Relaxed structures from a DFT study of ClF3 adsorbed on Ge(100)-(2×1), with one Cl on each dimer atom

They can include metastable forms and reference structures, such as a clean host or a free molecule. Learned potentials proposed many of the starting structures, and made any amorphous part.

A slab (Cl9F3Ge56H16), relaxed in r2SCAN+rVV10 with the first 32 atoms held:
84
Lattice="11.3135 0 0 0 11.3135 0 0 0 32" pbc="T T F"
H 3.676 0.848 5.005
H 9.331 0.846 5
H 4.809 1.98 5.005
H 10.467 1.982 5
H 0.846 3.675 5
H 6.505 3.676 5.005
H 1.982 4.811 5
H 7.637 4.809 5.005
H 3.675 6.503 5
H 9.333 6.505 5.005
H 4.811 7.639 5
H 10.465 7.637 5.005
H 0.848 9.333 5.005
H 6.503 9.331 5
H 1.98 10.465 5.005
H 7.639 10.467 5
Ge 2.828 0 5.937
Ge 8.485 0 5.937
Ge 0 2.828 5.937
Ge 5.657 2.828 5.937
Ge 2.828 5.657 5.937
Ge 8.485 5.657 5.937
Ge 0 8.485 5.937
Ge 5.657 8.485 5.937
Ge 1.414 1.414 7.351
Ge 7.071 1.414 7.351
Ge 4.243 4.243 7.351
Ge 9.899 4.243 7.351
Ge 1.414 7.071 7.351
Ge 7.071 7.071 7.351
Ge 4.243 9.899 7.351
Ge 9.899 9.899 7.351
Ge 11.289 0.021 8.755
Ge 2.815 2.846 8.758
Ge 8.499 2.81 8.76
Ge 0.025 5.635 8.755
Ge 5.64 5.671 8.76
Ge 2.85 8.46 8.755
Ge 8.464 8.509 8.755
Ge 5.675 11.3 8.759
Ge 4.247 1.42 10.106
Ge 7.064 4.237 10.108
Ge 9.903 7.073 10.078
Ge 1.412 9.897 10.078
Ge 9.893 1.416 10.244
Ge 1.421 4.24 10.242
Ge 4.244 7.063 10.243
Ge 7.07 9.908 10.242
Ge 5.654 2.829 11.509
Ge 8.497 5.66 11.453
Ge 0 8.486 11.453
Ge 2.821 11.306 11.452
Ge 8.474 0.011 11.709
Ge 0.004 2.825 11.688
Ge 2.837 5.647 11.707
Ge 5.653 8.491 11.684
Ge 1.481 1.346 12.992
Ge 9.846 4.309 12.992
Ge 7.149 7.025 12.982
Ge 1.352 7.136 12.992
Ge 9.965 9.839 12.994
Ge 4.176 9.966 12.991
Ge 7 1.474 13.061
Ge 4.29 4.17 13.066
Ge 6.219 5.143 14.232
Ge 10.798 6.182 14.246
Ge 9.022 7.965 14.248
Ge 2.305 9.007 14.243
Ge 0.523 10.788 14.247
Ge 5.122 0.489 14.301
Ge 3.325 2.278 14.304
Ge 8.003 3.351 14.282
F 5.604 2.895 15.917
Cl 2.496 2.788 16.229
Cl 5.768 5.985 16.225
Cl 5.674 11.01 16.22
Cl 8.731 2.88 16.254
Cl 0.003 5.707 16.279
Cl 2.798 8.47 16.269
Cl 8.539 8.48 16.28
Cl 11.302 11.261 16.275
Cl 5.512 3.67 17.6
F 5.351 2.175 18.238
F 5.425 4.363 19.138

A slab (Cl9F3Ge56H16), relaxed in r2SCAN+rVV10 with the first 32 atoms held:
84
Lattice="11.3135 0 0 0 11.3135 0 0 0 32" pbc="T T F"
H 3.676 0.848 5.005
H 9.331 0.846 5
H 4.809 1.98 5.005
H 10.467 1.982 5
H 0.846 3.675 5
H 6.505 3.676 5.005
H 1.982 4.811 5
H 7.637 4.809 5.005
H 3.675 6.503 5
H 9.333 6.505 5.005
H 4.811 7.639 5
H 10.465 7.637 5.005
H 0.848 9.333 5.005
H 6.503 9.331 5
H 1.98 10.465 5.005
H 7.639 10.467 5
Ge 2.828 0 5.937
Ge 8.485 0 5.937
Ge 0 2.828 5.937
Ge 5.657 2.828 5.937
Ge 2.828 5.657 5.937
Ge 8.485 5.657 5.937
Ge 0 8.485 5.937
Ge 5.657 8.485 5.937
Ge 1.414 1.414 7.351
Ge 7.071 1.414 7.351
Ge 4.243 4.243 7.351
Ge 9.899 4.243 7.351
Ge 1.414 7.071 7.351
Ge 7.071 7.071 7.351
Ge 4.243 9.899 7.351
Ge 9.899 9.899 7.351
Ge 11.297 0.013 8.756
Ge 8.496 2.814 8.76
Ge 2.808 2.856 8.756
Ge 0.024 5.639 8.757
Ge 5.634 5.674 8.758
Ge 2.85 8.457 8.758
Ge 8.472 8.5 8.758
Ge 5.672 11.3 8.757
Ge 4.246 1.434 10.093
Ge 7.055 4.242 10.104
Ge 9.909 7.069 10.099
Ge 1.41 9.881 10.092
Ge 9.905 1.418 10.228
Ge 1.433 4.265 10.249
Ge 7.063 9.89 10.228
Ge 4.231 7.052 10.253
Ge 2.827 0.001 11.434
Ge 5.625 2.857 11.502
Ge 8.482 5.658 11.46
Ge 0.025 8.455 11.494
Ge 0.01 2.845 11.668
Ge 5.654 8.465 11.684
Ge 8.482 11.309 11.657
Ge 2.837 5.655 11.761
Ge 1.486 1.369 12.963
Ge 7.021 1.471 12.964
Ge 9.848 4.308 12.986
Ge 7.129 6.998 13.011
Ge 9.943 9.831 12.964
Ge 4.186 9.966 12.967
Ge 4.296 4.189 13.127
Ge 1.362 7.117 13.11
Ge 5.175 0.496 14.22
Ge 8.001 3.311 14.23
Ge 2.269 9.111 14.216
Ge 0.461 10.85 14.199
Ge 3.36 2.231 14.277
Ge 6.243 5.108 14.298
Ge 10.746 6.178 14.288
Ge 8.99 7.983 14.252
F 2.952 5.975 15.277
Cl 11.201 0.011 16.216
Cl 8.527 2.739 16.234
Cl 5.754 11.282 16.224
Cl 2.772 2.345 16.338
Cl 11.06 5.605 16.339
Cl 8.483 8.539 16.265
Cl 6.04 5.58 16.388
Cl 2.803 9.076 16.352
Cl 2.923 6.516 17.043
F 2.981 4.949 17.487
F 2.901 6.983 18.677

A slab (Cl9F3Ge56H16), relaxed in r2SCAN+rVV10 with the first 32 atoms held:
84
Lattice="11.3135 0 0 0 11.3135 0 0 0 32" pbc="T T F"
H 3.676 0.848 5.005
H 9.331 0.846 5
H 4.809 1.98 5.005
H 10.467 1.982 5
H 0.846 3.675 5
H 6.505 3.676 5.005
H 1.982 4.811 5
H 7.637 4.809 5.005
H 3.675 6.503 5
H 9.333 6.505 5.005
H 4.811 7.639 5
H 10.465 7.637 5.005
H 0.848 9.333 5.005
H 6.503 9.331 5
H 1.98 10.465 5.005
H 7.639 10.467 5
Ge 2.828 0 5.937
Ge 8.485 0 5.937
Ge 0 2.828 5.937
Ge 5.657 2.828 5.937
Ge 2.828 5.657 5.937
Ge 8.485 5.657 5.937
Ge 0 8.485 5.937
Ge 5.657 8.485 5.937
Ge 1.414 1.414 7.351
Ge 7.071 1.414 7.351
Ge 4.243 4.243 7.351
Ge 9.899 4.243 7.351
Ge 1.414 7.071 7.351
Ge 7.071 7.071 7.351
Ge 4.243 9.899 7.351
Ge 9.899 9.899 7.351
Ge 8.469 8.498 8.749
Ge 0 0.015 8.755
Ge 2.81 2.836 8.751
Ge 8.5 2.81 8.777
Ge 0.018 5.621 8.76
Ge 5.646 5.671 8.752
Ge 2.832 8.503 8.752
Ge 5.673 11.291 8.763
Ge 4.223 1.401 10.108
Ge 7.033 4.219 10.13
Ge 9.881 7.046 10.083
Ge 1.403 9.913 10.147
Ge 9.954 1.419 10.233
Ge 1.422 4.214 10.237
Ge 4.269 7.131 10.177
Ge 7.093 9.908 10.23
Ge 5.572 2.814 11.526
Ge 8.439 5.667 11.472
Ge 11.272 8.465 11.469
Ge 2.831 0.028 11.555
Ge 2.84 5.721 11.553
Ge 5.696 8.49 11.688
Ge 8.551 11.302 11.652
Ge 0.005 2.834 11.755
Ge 7.126 1.526 12.907
Ge 4.377 4.453 12.938
Ge 1.374 7.097 12.922
Ge 9.814 4.337 12.991
Ge 7.076 6.963 13.05
Ge 9.884 9.753 13.038
Ge 4.154 9.902 13.013
Ge 1.304 1.185 13.116
F 3.03 3.722 13.94
Ge 5.687 0.091 14.207
Ge 10.842 6.159 14.198
Ge 8.995 7.843 14.272
Ge 2.326 8.876 14.265
Ge 0.451 10.508 14.346
Ge 8.213 3.134 14.405
Ge 6.293 5.041 14.36
Cl 9.9 1.683 14.992
Ge 2.57 1.748 15.155
Cl 4.866 1.988 15.4
F 2.839 0.095 15.737
Cl 6.636 10.386 15.813
F 7.753 3.172 16.1
Cl 0.039 5.635 16.214
Cl 5.437 5.697 16.236
Cl 2.909 8.218 16.213
Cl 8.665 7.988 16.396
Cl 0.012 10.548 16.451
Cl 1.896 2.797 16.851
